Relaxed surfaces of Ca2PtO4 (Pbam)

Miller indices refer to the conventional cell with roughly a = 5.7 Å, b = 9.6 Å, c = 3.2 Å. A slab's termination, or an adsorbate's site, needn't be the most stable one. Unless it was free, the lattice is the bulk crystal's, which may come from another functional.

A (010) slab (8 Ca, 16 O and 4 Pt atoms), relaxed in r2SCAN with the first 14 atoms held:
28
Lattice="3.2257 0 0 0 5.736 0 0 0 32.7048" pbc="T T F"
O 0 4.516 12.255
Pt 1.613 0 12.711
O 0 1.22 13.167
Ca 0 3.316 14.463
O 1.613 4.95 14.584
O 1.613 2.082 15.583
Ca 0 0.448 15.704
O 0 4.088 17
Pt 1.613 2.868 17.456
O 0 1.648 17.912
Ca 0 5.288 19.208
O 1.613 3.654 19.329
O 1.613 0.786 20.328
Ca 0 2.42 20.45
O 0 4.037 7.605
Pt 1.613 2.916 8.104
O 0 1.762 8.59
Ca 0 5.406 9.557
O 1.613 3.724 9.876
O 1.613 0.795 10.842
Ca 0 2.428 11.002
O 0 4.536 21.749
Pt 1.613 0.02 22.208
O 0 1.243 22.631
Ca 0 3.382 23.943
O 1.613 5.025 24.129
Ca 0 0.721 25.014
O 1.613 2.208 25.036

A (111) slab (16 Ca, 32 O and 8 Pt atoms), relaxed in r2SCAN:
56
Lattice="6.5808 0 0 1.5812 9.8981 0 0 0 24.9155" pbc="T T F"
O 0.984 2.395 7.51
O 3.679 3.813 7.73
Ca 2.008 7.328 7.841
O 7.666 9.427 7.957
Ca 5.369 2.111 8.062
Pt 1.871 3.838 8.285
O 6.533 6.888 8.339
O 3.646 0.762 8.568
Pt 5.911 8.803 8.598
Ca 4.733 5.578 8.748
Ca 1.421 0.628 9.03
O 3.973 8.048 9.039
O 2.428 5.553 9.242
O 6.625 4.055 9.407
O 6.07 1.364 10.152
Ca 7.151 6.221 10.474
O 6.047 8.483 10.542
O 2.046 2.631 10.627
Ca 3.836 1.302 10.838
O 4.895 5.961 10.977
Pt 4.196 7.874 11.114
Pt 6.766 2.978 11.156
O 3.559 9.777 11.213
Ca 3.032 4.63 11.415
O 2.357 7.25 11.761
Ca 7.948 9.595 11.764
O 4.882 3.213 12.005
O 0.825 4.664 12.094
O 4.431 0.442 12.821
O 0.374 1.893 12.911
Ca 5.47 5.409 13.152
O 4.48 7.754 13.155
Ca 2.223 0.476 13.501
O 3.278 5.228 13.703
Pt 5.07 2.128 13.759
Pt 2.641 7.13 13.801
O 1.942 9.043 13.938
Ca 1.42 3.804 14.078
O 3.21 2.475 14.289
O 7.371 6.521 14.374
Ca 6.267 8.784 14.441
O 5.766 3.743 14.763
O 5.212 1.052 15.509
O 4.409 9.451 15.674
Ca 3.834 4.478 15.886
O 2.864 6.957 15.877
Ca 2.103 9.426 16.167
O 1.61 4.344 16.348
Pt 7.506 6.201 16.317
Pt 3.385 1.268 16.631
O 6.885 8.116 16.576
Ca 6.467 2.995 16.854
O 5.751 5.577 16.959
Ca 4.829 7.676 17.074
O 1.577 1.293 17.186
O 4.272 2.711 17.405

A (110) slab (24 Ca, 48 O and 12 Pt atoms), relaxed in r2SCAN with the first 34 atoms held:
84
Lattice="6.4515 0 0 0 11.0892 0 0 0 29.7471" pbc="T T F"
Ca 0 0.142 12.419
Ca 3.226 0.142 12.419
O 1.613 4.553 12.709
O 4.839 4.553 12.709
O 0 8.66 13.071
O 3.226 8.66 13.071
Ca 0 6.15 13.186
Ca 3.226 6.15 13.186
O 0 2.335 13.543
O 3.226 2.335 13.543
O 1.613 10.911 14.055
O 4.839 10.911 14.055
Pt 1.613 3.356 14.351
Pt 4.839 3.356 14.351
Pt 1.613 8.901 14.351
Pt 4.839 8.901 14.351
O 1.613 6.891 14.647
O 4.839 6.891 14.647
O 0 4.378 15.159
O 3.226 4.378 15.159
Ca 0 0.563 15.516
Ca 3.226 0.563 15.516
O 0 9.142 15.631
O 3.226 9.142 15.631
O 1.613 2.16 15.993
O 4.839 2.16 15.993
Ca 0 6.571 16.283
Ca 3.226 6.571 16.283
Ca 0 3.109 17.328
Ca 3.226 3.109 17.328
O 1.613 7.52 17.618
O 4.839 7.52 17.618
O 0 0.538 17.98
O 3.226 0.538 17.98
Ca 0 8.252 7.677
O 1.592 1.645 7.899
O 4.859 1.645 7.899
O 0 5.695 8.186
Ca 0 3.118 8.277
Ca 3.226 3.089 8.294
O 3.226 5.601 8.253
O 3.226 10.55 8.742
O 0 10.438 8.773
O 1.509 7.881 9.143
O 4.943 7.881 9.143
Pt 1.618 0.437 9.444
Pt 4.834 0.437 9.444
Pt 1.618 5.907 9.456
Pt 4.834 5.907 9.456
O 1.61 3.909 9.763
O 4.841 3.909 9.763
Ca 3.226 8.755 10.23
O 0 1.433 10.27
O 3.226 1.464 10.259
O 0 6.15 10.748
O 3.226 6.172 10.742
Ca 0 8.681 10.669
O 1.62 10.304 11.086
O 4.832 10.304 11.086
Ca 0 3.611 11.348
Ca 3.226 3.623 11.35
Ca 0 9.131 18.008
Ca 3.226 9.116 18.075
O 0 5.295 18.513
O 3.226 5.307 18.514
O 1.583 2.825 18.969
O 4.868 2.825 18.969
Pt 1.594 0.832 19.254
Pt 4.858 0.832 19.254
Pt 1.61 6.361 19.285
Pt 4.841 6.361 19.285
O 1.606 9.901 19.623
O 4.845 9.901 19.623
O 0 7.442 19.96
O 3.226 7.469 19.991
Ca 3.226 3.575 20.334
Ca 0 3.797 20.403
O 0 1.045 20.532
O 3.226 1.151 20.521
O 1.71 5.162 21.009
O 4.742 5.162 21.009
Ca 0 9.389 21.062
Ca 3.226 10.092 21.116
Ca 3.226 6.426 21.946

A (120) slab (24 Ca, 48 O and 12 Pt atoms), relaxed in r2SCAN:
84
Lattice="6.4515 0 0 0 14.8887 0 0 0 25.9888" pbc="T T F"
O 1.873 1.847 6.964
Pt 1.34 0.175 7.799
O 5.993 0.745 8.023
Ca 0.213 2.854 8.186
Ca 3.368 11.84 8.155
Ca 3.365 2.638 8.373
O 0.099 8.102 8.51
O 3.303 8.081 8.494
O 4.917 10.408 8.532
O 1.74 10.512 8.672
O 1.58 13.418 8.807
O 4.95 4.21 8.887
O 1.789 4.233 8.974
Ca 0.109 5.926 9.311
Ca 3.339 5.906 9.301
O 4.777 13.224 9.278
Pt 1.712 8.79 9.539
Pt 4.918 8.76 9.522
Ca 6.45 11.638 9.501
Ca 6.282 14.666 10.226
Ca 3.162 14.19 10.392
O 0.086 2.376 10.523
O 1.701 6.967 10.501
O 4.936 6.956 10.51
O 3.31 2.33 10.606
O 3.324 9.309 10.668
O 0.077 9.428 10.665
Pt 1.698 3.57 10.984
Pt 4.93 3.57 10.961
O 0.086 4.784 11.432
O 3.314 4.776 11.467
O 1.55 0.061 11.879
O 4.797 0.088 11.892
O 3.145 12.516 11.928
O 6.431 12.548 11.858
Ca 3.303 7.302 12.08
Ca 0.079 7.357 12.069
Ca 3.232 10.357 12.824
O 1.651 2.948 12.878
O 4.91 2.956 12.854
Ca 3.218 1.253 12.971
Ca 6.444 10.338 12.968
Pt 1.563 13.242 12.985
Pt 4.788 13.237 12.955
Ca 0.006 1.234 13.115
O 1.684 8.635 13.086
O 4.877 8.643 13.061
Ca 3.305 4.234 13.87
Ca 0.077 4.289 13.859
O 1.571 11.503 14.047
O 6.371 13.964 14.011
O 4.775 11.53 14.06
O 3.205 13.932 14.082
O 0.089 6.815 14.472
O 3.312 6.807 14.507
Pt 1.705 8.021 14.978
Pt 4.924 8.021 14.955
O 3.303 2.163 15.274
O 0.098 2.282 15.271
O 0.084 9.261 15.333
O 1.711 4.635 15.429
O 4.926 4.624 15.439
O 3.312 9.215 15.416
Ca 6.388 12.29 15.547
Ca 3.057 11.814 15.713
Pt 1.692 2.831 16.418
Pt 4.938 2.801 16.4
Ca 3.225 14.842 16.438
Ca 0.113 5.685 16.638
Ca 3.335 5.665 16.629
O 1.551 13.256 16.661
O 5.015 7.358 16.965
O 1.725 7.381 17.052
O 4.805 13.062 17.132
O 4.966 1.079 17.267
O 1.691 1.183 17.407
O 0.077 3.51 17.445
O 3.324 3.489 17.429
Ca 0.14 8.953 17.566
Ca 3.439 8.737 17.753
Ca 0.142 14.64 17.784
O 2.767 10.846 17.916
Pt 4.565 11.416 18.14
O 5.099 9.744 18.975

A (121) slab (20 Ca, 40 O and 10 Pt atoms), relaxed in r2SCAN with the first 26 atoms held:
70
Lattice="6.5808 0 0 3.1623 11.0313 0 0 0 26.9093" pbc="T T F"
Ca 7.109 4.62 11.343
O 4.894 4.207 11.801
Ca 3.028 2.835 11.919
O 6.063 6.819 11.962
O 4.855 1.196 12.143
O 7.605 9.399 12.348
Pt 4.209 6.015 12.425
O 0.813 2.631 12.502
O 3.563 10.834 12.707
O 2.355 5.211 12.887
Ca 5.39 9.195 12.93
O 3.524 7.823 13.048
Ca 7.89 7.41 13.507
Pt 8.29 10.814 13.634
Ca 5.528 3.186 13.762
O 3.313 2.774 14.22
Ca 1.447 1.402 14.338
O 4.482 5.386 14.381
O 6.436 10.794 14.561
Pt 2.628 4.582 14.844
O 6.024 7.966 14.767
O 5.813 1.198 14.92
O 8.563 9.4 15.126
O 7.355 3.778 15.306
Ca 3.809 7.761 15.349
O 1.943 6.39 15.467
O 8.911 9.99 7.177
O 1.735 3.801 7.578
O 1.403 0.988 7.824
Pt 7.574 8.95 7.908
Ca 5.721 1.179 8.004
O 5.774 8.075 8.139
Ca 4.371 9.942 8.397
Ca 1.775 5.782 8.598
O 3.85 2.133 8.74
Pt 1.928 2.495 8.94
O 6.385 5.592 9.432
Ca 4.654 4.172 9.514
O 7.695 8.023 9.639
O 6.562 2.622 9.727
O 9.208 10.831 9.886
Pt 5.807 7.411 10.031
O 2.425 4.121 10.09
O 3.943 6.657 10.445
O 2.014 1.202 10.533
Ca 6.99 10.785 10.511
O 5.167 9.27 10.553
Ca 2.915 8.843 11.078
Pt 6.72 1.2 11.227
Ca 6.298 6.081 16.047
Pt 6.741 9.356 16.07
Ca 3.939 1.736 16.199
O 1.699 1.3 16.612
O 2.961 3.969 16.79
O 4.9 9.431 16.807
Ca 9.51 10.997 16.785
Pt 1.091 3.123 17.263
O 4.427 6.533 17.375
O 7.225 7.942 17.413
O 5.808 2.428 17.511
O 7.318 10.735 17.529
Ca 2.147 6.156 17.776
O 6.908 4.865 17.902
Ca 4.832 4.317 18.303
Pt 4.082 8.338 18.252
Ca 2.163 0.393 18.589
O 1.906 2.597 18.94
O 3.51 10.146 18.95
Ca 8.06 9.123 19.085
O 2.925 7.428 19.506

A (101) slab (16 Ca, 32 O and 8 Pt atoms), relaxed in r2SCAN:
56
Lattice="6.5808 0 0 0 9.4904 0 0 0 26.4763" pbc="T T F"
O 1.002 3.007 7.83
O 3.655 4.259 7.985
Ca 4.509 6.242 8.233
Ca 5.345 2.822 8.379
Pt 1.772 4.639 8.499
O 2.428 6.587 8.794
O 6.063 0.362 9.019
O 6.452 5.274 9.139
O 3.642 1.773 9.402
Ca 0.625 7.733 9.539
Ca 1.402 1.688 9.691
Pt 4.35 0.001 9.889
O 4.985 7.555 10.115
O 2.004 4.482 10.462
O 6.076 2.945 10.629
O 2.4 9.009 10.584
Ca 3.044 6.613 11.006
Pt 0.126 4.821 11.136
Ca 3.835 3.109 11.232
O 0.819 6.679 11.597
O 4.473 0.383 11.836
O 4.863 5.26 11.926
O 1.972 1.88 12.038
Ca 5.537 7.708 12.393
Pt 2.611 0.017 12.564
Ca 6.347 1.8 12.628
O 3.299 7.652 13.043
O 0.412 4.336 13.133
O 0.763 9.081 13.343
O 4.457 2.907 13.433
Ca 1.408 6.546 13.848
Pt 5.145 4.762 13.912
Ca 2.219 2.963 14.084
O 5.784 6.625 14.438
O 2.892 0.514 14.551
O 3.283 5.128 14.64
O 0.356 1.934 14.88
Ca 3.92 7.855 15.245
Pt 1.049 0.075 15.34
Ca 4.711 1.868 15.47
O 1.68 7.69 15.847
O 5.356 4.264 15.892
O 5.752 9.227 16.015
O 2.771 2.81 16.361
Pt 3.406 4.746 16.587
Ca 6.354 6.433 16.786
Ca 0.55 2.988 16.937
O 4.114 6.518 17.074
O 1.304 0.528 17.338
O 1.693 5.107 17.457
O 5.327 1.842 17.683
Pt 5.983 9.384 17.978
Ca 2.41 7.567 18.098
Ca 3.247 1.497 18.243
O 4.1 9.005 18.491
O 0.173 7.752 18.647

A (110) slab (24 Ca, 48 O and 12 Pt atoms), relaxed in r2SCAN:
84
Lattice="6.4515 0 0 0 11.0892 0 0 0 30.7923" pbc="T T F"
Ca 0 8.524 7.861
O 1.529 9.745 8.686
O 4.923 9.745 8.686
Ca 3.226 4.963 8.753
O 3.226 2.626 9.237
O 0 2.591 9.277
Ca 3.226 0.033 9.398
Ca 0 0.242 9.462
O 0 7.442 9.709
O 3.226 7.417 9.678
O 1.7 4.871 10.192
O 4.752 4.871 10.192
Pt 1.626 8.502 10.413
Pt 4.826 8.502 10.413
Pt 1.608 2.885 10.524
Pt 4.843 2.885 10.524
O 1.626 0.875 10.854
O 4.826 0.875 10.854
O 0 9.527 11.237
O 3.226 9.525 11.2
Ca 0 5.697 11.324
Ca 3.226 5.671 11.718
O 0 3.174 11.791
O 3.226 3.154 11.816
O 1.631 7.331 12.045
O 4.82 7.331 12.045
Ca 0 0.632 12.493
Ca 3.226 0.679 12.469
Ca 0 8.189 13.416
Ca 3.226 8.283 13.431
O 1.605 1.622 13.789
O 4.846 1.622 13.789
O 0 5.707 14.109
O 3.226 5.697 14.117
Ca 0 3.234 14.235
Ca 3.226 3.199 14.261
O 0 10.457 14.58
O 3.226 10.462 14.573
O 1.614 7.936 15.055
O 4.837 7.936 15.055
Pt 1.609 0.389 15.396
Pt 4.842 0.389 15.396
Pt 1.609 5.934 15.396
Pt 4.843 5.934 15.396
O 1.614 3.932 15.738
O 4.837 3.932 15.738
O 0 1.411 16.212
O 3.226 1.406 16.22
Ca 3.226 8.669 16.531
Ca 0 8.634 16.557
O 0 6.161 16.683
O 3.226 6.171 16.675
O 1.605 10.246 17.004
O 4.846 10.246 17.004
Ca 3.226 3.585 17.361
Ca 0 3.679 17.376
Ca 0 0.147 18.3
Ca 3.226 0.1 18.324
O 1.631 4.537 18.748
O 4.82 4.537 18.748
O 0 8.694 19.001
O 3.226 8.714 18.976
Ca 3.226 6.197 19.074
Ca 0 6.171 19.469
O 0 2.341 19.556
O 3.226 2.343 19.592
O 1.626 10.993 19.939
O 4.826 10.993 19.939
Pt 1.608 8.983 20.269
Pt 4.843 8.983 20.269
Pt 1.626 3.366 20.38
Pt 4.826 3.366 20.38
O 1.7 6.997 20.6
O 4.752 6.997 20.6
O 0 4.426 21.083
O 3.226 4.451 21.115
Ca 0 0.537 21.331
Ca 3.226 0.745 21.394
O 0 9.277 21.515
O 3.226 9.242 21.555
Ca 3.226 6.905 22.039
O 1.529 2.123 22.106
O 4.923 2.123 22.106
Ca 0 3.344 22.931
